Relaxed crystal structures

ErMoC2 (Pnma), relaxed in r2SCAN:
{"group": "Pnma", "cell": {"a": 5.665, "b": 3.349, "c": 10.711}, "sites": [["Er", "4c", 0.087, 0.25, 0.1376], ["Mo", "4c", 0.3994, 0.25, 0.8898], ["C", "4c", 0.1575, 0.25, 0.7529], ["C", "4c", 0.2264, 0.25, 0.4847]]}
